Relaxed structures from a DFT study of the reaction BH3(g) → BH2* + H* (dissociative adsorption; BH2 goes to the Ge atom and H to the Si atom) at neighbouring atoms of two dimers in one row (bare Si and bare Ge) on clean Si(001)-2×1

They can include metastable forms and reference structures, such as a clean host or a free molecule. Learned potentials proposed many of the starting structures, and made any amorphous part.

A slab (BGeH35Si111), relaxed in r2SCAN+rVV10 with the first 64 atoms held:
148
Lattice="15.3748 0 0 0 15.3748 0 0 0 25" pbc="T T F"
H 1.922 0.789 6
H 5.766 0.789 6
H 9.609 0.789 6
H 13.453 0.789 6
H 1.922 3.055 6
H 5.766 3.055 6
H 9.609 3.055 6
H 13.453 3.055 6
H 1.922 4.633 6
H 5.766 4.633 6
H 9.609 4.633 6
H 13.453 4.633 6
H 1.922 6.899 6
H 5.766 6.899 6
H 9.609 6.899 6
H 13.453 6.899 6
H 1.922 8.476 6
H 5.766 8.476 6
H 9.609 8.476 6
H 13.453 8.476 6
H 1.922 10.742 6
H 5.766 10.742 6
H 9.609 10.742 6
H 13.453 10.742 6
H 1.922 12.32 6
H 5.766 12.32 6
H 9.609 12.32 6
H 13.453 12.32 6
H 1.922 14.586 6
H 5.766 14.586 6
H 9.609 14.586 6
H 13.453 14.586 6
Si 1.922 1.922 6.968
Si 5.766 1.922 6.968
Si 9.609 1.922 6.968
Si 13.453 1.922 6.968
Si 1.922 5.766 6.968
Si 5.766 5.766 6.968
Si 9.609 5.766 6.968
Si 13.453 5.766 6.968
Si 1.922 9.609 6.968
Si 5.766 9.609 6.968
Si 9.609 9.609 6.968
Si 13.453 9.609 6.968
Si 1.922 13.453 6.968
Si 5.766 13.453 6.968
Si 9.609 13.453 6.968
Si 13.453 13.453 6.968
Si 0 1.922 8.327
Si 3.844 1.922 8.327
Si 7.687 1.922 8.327
Si 11.531 1.922 8.327
Si 0 5.766 8.327
Si 3.844 5.766 8.327
Si 7.687 5.766 8.327
Si 11.531 5.766 8.327
Si 0 9.609 8.327
Si 3.844 9.609 8.327
Si 7.687 9.609 8.327
Si 11.531 9.609 8.327
Si 0 13.453 8.327
Si 3.844 13.453 8.327
Si 7.687 13.453 8.327
Si 11.531 13.453 8.327
Si 3.907 0.001 9.68
Si 11.591 -0.002 9.687
Si 15.358 0 9.686
Si 3.862 3.844 9.685
Si 7.623 3.842 9.68
Si 11.551 3.84 9.679
Si 15.314 3.842 9.68
Si 3.91 7.687 9.684
Si 7.67 7.689 9.689
Si 11.581 7.689 9.689
Si 15.357 7.687 9.687
Si 3.863 11.531 9.685
Si 7.623 11.533 9.68
Si 11.552 11.534 9.678
Si 15.316 11.532 9.678
Si 7.675 15.373 9.691
Si 1.953 0.001 10.94
Si 1.892 3.844 10.94
Si 9.584 3.835 10.928
Si 1.954 7.687 10.941
Si 1.893 11.531 10.939
Si 9.585 11.537 10.927
Si 9.63 7.695 10.963
Si 9.642 15.365 10.96
Si 5.791 0.002 11.139
Si 13.479 0.002 11.143
Si 5.737 3.845 11.142
Si 13.427 3.838 11.134
Si 5.794 7.687 11.148
Si 13.474 7.686 11.139
Si 5.738 11.531 11.143
Si 13.429 11.537 11.131
Si 1.919 1.922 12.267
Si 9.603 1.924 12.274
Si 9.583 5.746 12.252
Si 1.923 5.765 12.268
Si 1.923 9.61 12.267
Si 9.577 9.64 12.265
Si 9.599 13.435 12.284
Si 1.92 13.453 12.265
Si 5.762 1.922 12.549
Si 13.46 5.757 12.54
Si 13.464 9.617 12.534
Si 5.762 13.458 12.546
Si 13.455 13.452 12.548
Si 13.45 1.923 12.553
Si 5.773 5.761 12.558
Si 5.774 9.613 12.556
Si 3.734 1.817 13.803
Si 11.421 1.809 13.811
Si 0.105 2.03 13.805
Si 7.784 2.033 13.809
Si 7.814 5.643 13.795
Si 0.107 5.654 13.804
Si 11.417 5.786 13.767
Si 3.74 5.872 13.803
Si 3.74 9.504 13.8
Si 11.427 9.6 13.766
Si 0.108 9.719 13.801
Si 7.803 9.733 13.807
Si 0.107 13.344 13.802
Si 7.776 13.35 13.814
Si 3.735 13.562 13.801
Si 11.432 13.553 13.811
Si 0.988 0 14.537
Si 8.67 0 14.52
Si 2.849 3.846 14.538
Si 0.988 7.686 14.534
Si 2.852 11.532 14.535
Si 10.49 3.803 14.565
Si 10.512 11.571 14.592
Si 8.471 7.689 14.738
Si 10.822 7.695 14.991
Si 3.211 0.001 15.26
Si 0.625 3.842 15.266
Si 8.272 3.838 15.286
Si 3.211 7.689 15.257
Si 0.627 11.531 15.263
Si 10.892 15.369 15.254
Ge 8.222 11.542 15.433
H 8.307 7.687 16.34
B 9.684 7.7 16.673
H 9.699 6.664 17.271
H 9.689 8.746 17.255

A slab (BGeH35Si111), relaxed in r2SCAN+rVV10 with the first 64 atoms held:
148
Lattice="15.3748 0 0 0 15.3748 0 0 0 25" pbc="T T F"
H 1.922 0.789 6
H 5.766 0.789 6
H 9.609 0.789 6
H 13.453 0.789 6
H 1.922 3.055 6
H 5.766 3.055 6
H 9.609 3.055 6
H 13.453 3.055 6
H 1.922 4.633 6
H 5.766 4.633 6
H 9.609 4.633 6
H 13.453 4.633 6
H 1.922 6.899 6
H 5.766 6.899 6
H 9.609 6.899 6
H 13.453 6.899 6
H 1.922 8.476 6
H 5.766 8.476 6
H 9.609 8.476 6
H 13.453 8.476 6
H 1.922 10.742 6
H 5.766 10.742 6
H 9.609 10.742 6
H 13.453 10.742 6
H 1.922 12.32 6
H 5.766 12.32 6
H 9.609 12.32 6
H 13.453 12.32 6
H 1.922 14.586 6
H 5.766 14.586 6
H 9.609 14.586 6
H 13.453 14.586 6
Si 1.922 1.922 6.968
Si 5.766 1.922 6.968
Si 9.609 1.922 6.968
Si 13.453 1.922 6.968
Si 1.922 5.766 6.968
Si 5.766 5.766 6.968
Si 9.609 5.766 6.968
Si 13.453 5.766 6.968
Si 1.922 9.609 6.968
Si 5.766 9.609 6.968
Si 9.609 9.609 6.968
Si 13.453 9.609 6.968
Si 1.922 13.453 6.968
Si 5.766 13.453 6.968
Si 9.609 13.453 6.968
Si 13.453 13.453 6.968
Si 0 1.922 8.327
Si 3.844 1.922 8.327
Si 7.687 1.922 8.327
Si 11.531 1.922 8.327
Si 0 5.766 8.327
Si 3.844 5.766 8.327
Si 7.687 5.766 8.327
Si 11.531 5.766 8.327
Si 0 9.609 8.327
Si 3.844 9.609 8.327
Si 7.687 9.609 8.327
Si 11.531 9.609 8.327
Si 0 13.453 8.327
Si 3.844 13.453 8.327
Si 7.687 13.453 8.327
Si 11.531 13.453 8.327
Si 3.906 0.001 9.68
Si 15.357 0 9.687
Si 3.864 3.844 9.685
Si 7.625 3.842 9.682
Si 11.55 3.84 9.679
Si 15.316 3.842 9.678
Si 3.909 7.687 9.684
Si 7.664 7.689 9.688
Si 11.575 7.688 9.689
Si 15.357 7.687 9.687
Si 3.866 11.531 9.686
Si 7.625 11.533 9.681
Si 11.552 11.535 9.678
Si 15.318 11.533 9.676
Si 7.675 15.373 9.691
Si 11.591 15.373 9.686
Si 1.953 0.001 10.94
Si 1.893 3.843 10.939
Si 9.585 3.835 10.933
Si 1.953 7.687 10.941
Si 1.895 11.532 10.937
Si 9.586 11.537 10.93
Si 9.623 7.694 10.963
Si 9.644 15.364 10.96
Si 5.79 0.002 11.138
Si 13.478 0.002 11.145
Si 5.74 3.848 11.145
Si 13.429 3.834 11.13
Si 13.47 7.686 11.135
Si 5.741 11.529 11.146
Si 13.431 11.541 11.126
Si 5.79 7.688 11.15
Si 1.918 1.923 12.267
Si 9.603 1.921 12.276
Si 9.561 5.748 12.256
Si 1.923 5.763 12.267
Si 1.922 9.611 12.266
Si 9.554 9.637 12.264
Si 9.599 13.436 12.287
Si 1.919 13.452 12.264
Si 5.76 1.922 12.547
Si 13.47 5.755 12.532
Si 13.473 9.62 12.526
Si 5.762 13.458 12.545
Si 13.449 1.924 12.556
Si 5.778 5.762 12.562
Si 5.78 9.613 12.561
Si 13.455 13.451 12.55
Si 11.423 5.745 13.749
Si 11.43 9.645 13.746
Si 3.733 1.817 13.802
Si 11.42 1.805 13.816
Si 0.105 2.031 13.806
Si 7.782 2.027 13.808
Si 0.11 5.651 13.804
Si 7.811 5.692 13.814
Si 3.741 5.872 13.802
Si 3.741 9.504 13.797
Si 0.11 9.722 13.802
Si 7.803 9.688 13.823
Si 0.107 13.344 13.803
Si 7.775 13.352 13.814
Si 3.734 13.561 13.799
Si 11.432 13.558 13.818
Si 0.988 0 14.538
Si 8.67 -0.001 14.523
Si 2.85 3.847 14.539
Si 0.987 7.687 14.532
Si 2.852 11.53 14.535
Si 10.46 3.787 14.564
Si 10.476 11.591 14.59
Si 10.601 7.698 14.739
Si 8.274 7.69 14.976
Si 3.211 0.001 15.258
Si 0.625 3.841 15.27
Si 8.25 3.847 15.264
Si 3.208 7.69 15.253
Si 0.627 11.533 15.267
Si 10.892 15.37 15.262
Ge 8.198 11.532 15.42
H 10.829 7.699 16.326
B 9.437 7.696 16.66
H 9.46 6.658 17.255
H 9.454 8.737 17.252

A slab (BGeH37Si111), relaxed in r2SCAN+rVV10 with the first 64 atoms held:
150
Lattice="15.3748 0 0 0 15.3748 0 0 0 25" pbc="T T F"
H 1.922 0.789 6
H 5.766 0.789 6
H 9.609 0.789 6
H 13.453 0.789 6
H 1.922 3.055 6
H 5.766 3.055 6
H 9.609 3.055 6
H 13.453 3.055 6
H 1.922 4.633 6
H 5.766 4.633 6
H 9.609 4.633 6
H 13.453 4.633 6
H 1.922 6.899 6
H 5.766 6.899 6
H 9.609 6.899 6
H 13.453 6.899 6
H 1.922 8.476 6
H 5.766 8.476 6
H 9.609 8.476 6
H 13.453 8.476 6
H 1.922 10.742 6
H 5.766 10.742 6
H 9.609 10.742 6
H 13.453 10.742 6
H 1.922 12.32 6
H 5.766 12.32 6
H 9.609 12.32 6
H 13.453 12.32 6
H 1.922 14.586 6
H 5.766 14.586 6
H 9.609 14.586 6
H 13.453 14.586 6
Si 1.922 1.922 6.968
Si 5.766 1.922 6.968
Si 9.609 1.922 6.968
Si 13.453 1.922 6.968
Si 1.922 5.766 6.968
Si 5.766 5.766 6.968
Si 9.609 5.766 6.968
Si 13.453 5.766 6.968
Si 1.922 9.609 6.968
Si 5.766 9.609 6.968
Si 9.609 9.609 6.968
Si 13.453 9.609 6.968
Si 1.922 13.453 6.968
Si 5.766 13.453 6.968
Si 9.609 13.453 6.968
Si 13.453 13.453 6.968
Si 0 1.922 8.327
Si 3.844 1.922 8.327
Si 7.687 1.922 8.327
Si 11.531 1.922 8.327
Si 0 5.766 8.327
Si 3.844 5.766 8.327
Si 7.687 5.766 8.327
Si 11.531 5.766 8.327
Si 0 9.609 8.327
Si 3.844 9.609 8.327
Si 7.687 9.609 8.327
Si 11.531 9.609 8.327
Si 0 13.453 8.327
Si 3.844 13.453 8.327
Si 7.687 13.453 8.327
Si 11.531 13.453 8.327
Si 3.909 0.002 9.677
Si 7.68 0.002 9.687
Si 11.603 0.003 9.678
Si 15.364 0.001 9.683
Si 3.865 3.842 9.684
Si 7.631 3.844 9.685
Si 11.554 3.84 9.68
Si 15.319 3.841 9.676
Si 3.894 7.684 9.676
Si 7.661 7.691 9.685
Si 11.559 7.7 9.702
Si 15.347 7.687 9.683
Si 3.863 11.529 9.686
Si 7.636 11.528 9.688
Si 11.547 11.524 9.69
Si 15.314 11.531 9.679
Si 1.958 -0.001 10.938
Si 9.654 0.013 10.941
Si 1.895 3.842 10.937
Si 9.593 3.852 10.94
Si 1.942 7.684 10.937
Si 1.892 11.53 10.939
Si 9.598 7.745 10.988
Si 9.586 11.519 10.965
Si 5.795 0.002 11.131
Si 13.49 0.001 11.138
Si 5.741 3.839 11.14
Si 13.435 3.834 11.128
Si 5.776 7.67 11.126
Si 13.465 7.69 11.135
Si 5.744 11.516 11.139
Si 13.432 11.532 11.137
Si 9.585 5.781 12.239
Si 9.678 13.461 12.238
Si 1.927 1.92 12.264
Si 9.621 1.933 12.284
Si 1.922 5.763 12.264
Si 1.911 9.606 12.263
Si 1.933 13.452 12.266
Si 9.554 9.655 12.374
Si 5.769 1.917 12.55
Si 13.463 1.921 12.549
Si 5.771 5.754 12.548
Si 13.472 5.755 12.524
Si 5.745 9.582 12.533
Si 13.449 9.608 12.544
Si 5.75 13.451 12.526
Si 13.467 13.458 12.543
Si 11.431 5.791 13.735
Si 7.818 13.458 13.691
Si 3.74 1.812 13.802
Si 11.446 1.807 13.823
Si 0.116 2.026 13.801
Si 7.792 2.039 13.816
Si 0.11 5.651 13.8
Si 7.82 5.662 13.764
Si 3.739 5.871 13.796
Si 3.726 9.493 13.79
Si 11.419 9.608 13.798
Si 0.1 9.715 13.799
Si 0.116 13.344 13.797
Si 11.442 13.526 13.785
Si 3.742 13.558 13.808
Si 7.701 9.555 13.885
Si 8.741 0.046 14.511
Si 2.855 3.843 14.533
Si 10.504 3.805 14.533
Si 0.987 7.685 14.531
Si 2.859 11.524 14.534
Si 1.002 15.371 14.534
Si 8.38 7.578 14.983
Si 10.783 7.671 14.998
Si 10.955 11.576 15.007
Si 8.293 3.859 15.244
Ge 8.536 11.736 15.17
Si 10.947 15.35 15.244
Si 3.225 0.001 15.267
Si 0.631 3.839 15.263
Si 3.211 7.685 15.256
Si 0.633 11.529 15.257
H 6.022 10.884 15.654
B 7.147 10.526 15.865
H 7.887 7.48 16.383
H 11.335 7.627 16.383
H 11.521 11.582 16.387
H 7.416 9.739 16.713

A slab (BGeH35Si111), relaxed in r2SCAN+rVV10 with the first 64 atoms held:
148
Lattice="15.3748 0 0 0 15.3748 0 0 0 25" pbc="T T F"
H 1.922 0.789 6
H 5.766 0.789 6
H 9.609 0.789 6
H 13.453 0.789 6
H 1.922 3.055 6
H 5.766 3.055 6
H 9.609 3.055 6
H 13.453 3.055 6
H 1.922 4.633 6
H 5.766 4.633 6
H 9.609 4.633 6
H 13.453 4.633 6
H 1.922 6.899 6
H 5.766 6.899 6
H 9.609 6.899 6
H 13.453 6.899 6
H 1.922 8.476 6
H 5.766 8.476 6
H 9.609 8.476 6
H 13.453 8.476 6
H 1.922 10.742 6
H 5.766 10.742 6
H 9.609 10.742 6
H 13.453 10.742 6
H 1.922 12.32 6
H 5.766 12.32 6
H 9.609 12.32 6
H 13.453 12.32 6
H 1.922 14.586 6
H 5.766 14.586 6
H 9.609 14.586 6
H 13.453 14.586 6
Si 1.922 1.922 6.968
Si 5.766 1.922 6.968
Si 9.609 1.922 6.968
Si 13.453 1.922 6.968
Si 1.922 5.766 6.968
Si 5.766 5.766 6.968
Si 9.609 5.766 6.968
Si 13.453 5.766 6.968
Si 1.922 9.609 6.968
Si 5.766 9.609 6.968
Si 9.609 9.609 6.968
Si 13.453 9.609 6.968
Si 1.922 13.453 6.968
Si 5.766 13.453 6.968
Si 9.609 13.453 6.968
Si 13.453 13.453 6.968
Si 0 1.922 8.327
Si 3.844 1.922 8.327
Si 7.687 1.922 8.327
Si 11.531 1.922 8.327
Si 0 5.766 8.327
Si 3.844 5.766 8.327
Si 7.687 5.766 8.327
Si 11.531 5.766 8.327
Si 0 9.609 8.327
Si 3.844 9.609 8.327
Si 7.687 9.609 8.327
Si 11.531 9.609 8.327
Si 0 13.453 8.327
Si 3.844 13.453 8.327
Si 7.687 13.453 8.327
Si 11.531 13.453 8.327
Si 3.907 0.002 9.676
Si 7.676 0.002 9.683
Si 11.602 0.003 9.677
Si 15.365 0.002 9.682
Si 3.863 3.841 9.682
Si 7.629 3.844 9.682
Si 11.554 3.84 9.679
Si 15.32 3.841 9.676
Si 3.893 7.684 9.674
Si 7.664 7.691 9.689
Si 11.556 7.7 9.705
Si 15.348 7.687 9.683
Si 3.865 11.53 9.685
Si 7.641 11.527 9.694
Si 11.546 11.523 9.693
Si 15.316 11.531 9.678
Si 1.958 0 10.94
Si 9.649 0.013 10.935
Si 1.895 3.841 10.939
Si 9.59 3.85 10.935
Si 1.942 7.683 10.937
Si 1.894 11.53 10.938
Si 9.599 7.743 11.002
Si 9.591 11.515 10.981
Si 5.791 0.002 11.127
Si 13.491 0.005 11.134
Si 5.737 3.837 11.137
Si 13.436 3.834 11.126
Si 5.774 7.668 11.122
Si 13.467 7.689 11.134
Si 5.746 11.516 11.14
Si 13.434 11.534 11.135
Si 9.581 5.774 12.245
Si 9.674 13.466 12.239
Si 1.928 1.921 12.267
Si 9.616 1.931 12.274
Si 1.926 5.762 12.265
Si 1.913 9.606 12.261
Si 1.933 13.452 12.266
Si 9.546 9.651 12.405
Si 5.767 1.915 12.547
Si 13.463 1.924 12.547
Si 5.768 5.752 12.543
Si 13.479 5.755 12.523
Si 5.74 9.579 12.528
Si 13.466 9.608 12.54
Si 5.75 13.454 12.525
Si 13.475 13.461 12.536
Si 11.442 5.786 13.739
Si 7.814 13.473 13.692
Si 3.742 1.813 13.805
Si 11.44 1.817 13.808
Si 0.114 2.028 13.804
Si 7.79 2.042 13.809
Si 0.114 5.651 13.802
Si 7.811 5.65 13.761
Si 3.742 5.869 13.798
Si 3.726 9.493 13.789
Si 11.451 9.605 13.808
Si 0.109 9.718 13.802
Si 0.119 13.346 13.797
Si 3.742 13.559 13.808
Si 11.455 13.552 13.773
Si 7.677 9.543 13.898
Si 1 -0.001 14.536
Si 8.745 0.057 14.508
Si 2.856 3.842 14.537
Si 10.493 3.812 14.53
Si 0.991 7.685 14.533
Si 2.86 11.525 14.532
Si 10.759 7.667 14.942
Si 10.935 11.589 14.929
Si 8.362 7.564 14.98
Ge 8.545 11.74 15.159
Si 10.954 15.367 15.244
Si 3.223 0 15.266
Si 0.632 3.84 15.266
Si 8.276 3.855 15.25
Si 3.214 7.684 15.255
Si 0.634 11.532 15.26
H 6.038 10.892 15.669
B 7.163 10.517 15.849
H 7.88 7.467 16.383
H 7.444 9.74 16.703
